Relaxed point defects in Hf3InN5 (Cmcm)

Each is one defect in a periodic cell, named by the atoms that it adds and removes. Nearby atoms may have rearranged, and its site needn't be the most stable one. Unless it was free, the lattice is the bulk crystal's, which may come from another functional.

One N vacancy (Hf42In14N69), relaxed in r2SCAN:
125
Lattice="0 -10.3879 0 -10.9968 15.5819 0 0 0 -13.6243" pbc="T T T"
Hf -3.145 -0.008 -13.615
Hf -7.852 5.186 -13.615
N -3.146 -3.776 -13.025
N 0 -3.767 -13.034
N -7.851 1.418 -13.025
N -4.707 1.419 -13.032
N -1.56 1.422 -13.027
N -9.437 6.616 -13.027
N -6.29 6.613 -13.032
Hf 0 -7.549 -12.305
Hf -3.127 2.746 -12.066
Hf -7.87 7.94 -12.066
Hf -4.733 -2.462 -12.049
Hf -1.58 -2.445 -12.032
Hf -6.264 2.732 -12.049
Hf -9.417 13.137 -12.032
N -1.55 -6.263 -11.705
N -6.3 -1.06 -11.702
N -3.161 -1.058 -11.701
N 0 -1.078 -11.716
N -7.836 4.136 -11.701
N -4.697 4.134 -11.702
N -9.447 9.319 -11.705
In -3.19 -5.051 -10.218
In 0 -5.088 -10.218
N -4.774 -3.511 -10.218
N -1.586 -3.521 -10.218
In -4.625 0.129 -10.218
In -1.421 0.288 -10.218
N -6.223 1.683 -10.218
N -3.079 1.714 -10.218
In -6.372 5.323 -10.218
In -9.576 5.481 -10.218
N -7.917 6.908 -10.218
In -7.807 10.531 -10.218
N -9.411 12.061 -10.218
N -1.55 -6.263 -8.732
N -6.3 -1.06 -8.734
N -3.161 -1.058 -8.735
N 0 -1.078 -8.72
N -7.836 4.136 -8.735
N -4.697 4.134 -8.734
N -9.447 9.319 -8.732
Hf -4.733 -2.462 -8.388
Hf -1.58 -2.445 -8.404
Hf -6.264 2.732 -8.388
Hf -3.127 2.746 -8.37
Hf -7.87 7.94 -8.37
Hf -9.417 13.137 -8.404
Hf 0 -7.549 -8.131
N -3.146 -3.776 -7.411
N 0 -3.767 -7.402
N -7.851 1.418 -7.411
N -4.707 1.419 -7.404
N -1.56 1.422 -7.409
N -9.437 6.616 -7.409
N -6.29 6.613 -7.404
Hf -1.599 -5.143 -6.806
Hf -6.276 -0.004 -6.812
Hf -3.145 -0.008 -6.821
Hf 0 -0.009 -6.799
Hf -7.852 5.186 -6.821
Hf -4.72 5.19 -6.812
Hf -9.398 10.439 -6.806
N 0 -6.633 -6.243
N -4.715 -1.426 -6.212
N -1.576 -1.422 -6.214
N -9.421 3.772 -6.214
N -6.282 3.768 -6.212
N -3.141 3.775 -6.212
N -7.856 8.969 -6.212
Hf -1.588 -7.933 -5.216
Hf -3.149 -2.725 -5.236
Hf 0 -2.73 -5.248
Hf -7.847 2.469 -5.236
Hf -4.715 2.458 -5.243
Hf -9.409 7.649 -5.216
Hf -6.282 7.652 -5.243
N 0 -9.332 -4.882
N -1.569 -4.144 -4.887
N -6.283 1.056 -4.883
N -3.135 1.056 -4.886
N -7.862 6.25 -4.886
N -4.714 6.25 -4.883
N -9.428 11.438 -4.887
N -1.56 -6.878 -3.406
In -3.15 -5.329 -3.406
In 0 -5.305 -3.406
N -3.142 -1.696 -3.406
N 0 -1.705 -3.406
In -4.718 -0.139 -3.406
In -1.566 -0.145 -3.406
N -7.855 3.498 -3.406
N -4.71 3.494 -3.406
In -9.431 5.049 -3.406
In -6.279 5.055 -3.406
N -9.437 8.703 -3.406
N -6.287 8.688 -3.406
In -7.847 10.253 -3.406
N 0 -9.332 -1.931
N -1.569 -4.144 -1.925
N -6.283 1.056 -1.929
N -3.135 1.056 -1.926
N -7.862 6.25 -1.926
N -4.714 6.25 -1.929
N -9.428 11.438 -1.925
Hf -1.588 -7.933 -1.596
Hf -3.149 -2.725 -1.576
Hf 0 -2.73 -1.564
Hf -7.847 2.469 -1.576
Hf -4.715 2.458 -1.57
Hf -9.409 7.649 -1.596
Hf -6.282 7.652 -1.57
N 0 -6.633 -0.57
N -4.715 -1.426 -0.6
N -1.576 -1.422 -0.598
N -9.421 3.772 -0.598
N -6.282 3.768 -0.6
N -3.141 3.775 -0.6
N -7.856 8.969 -0.6
Hf -1.599 -5.143 -0.006
Hf -6.276 -0.004 0
Hf 0 -0.009 -0.013
Hf -4.72 5.19 0
Hf -9.398 10.439 -0.006
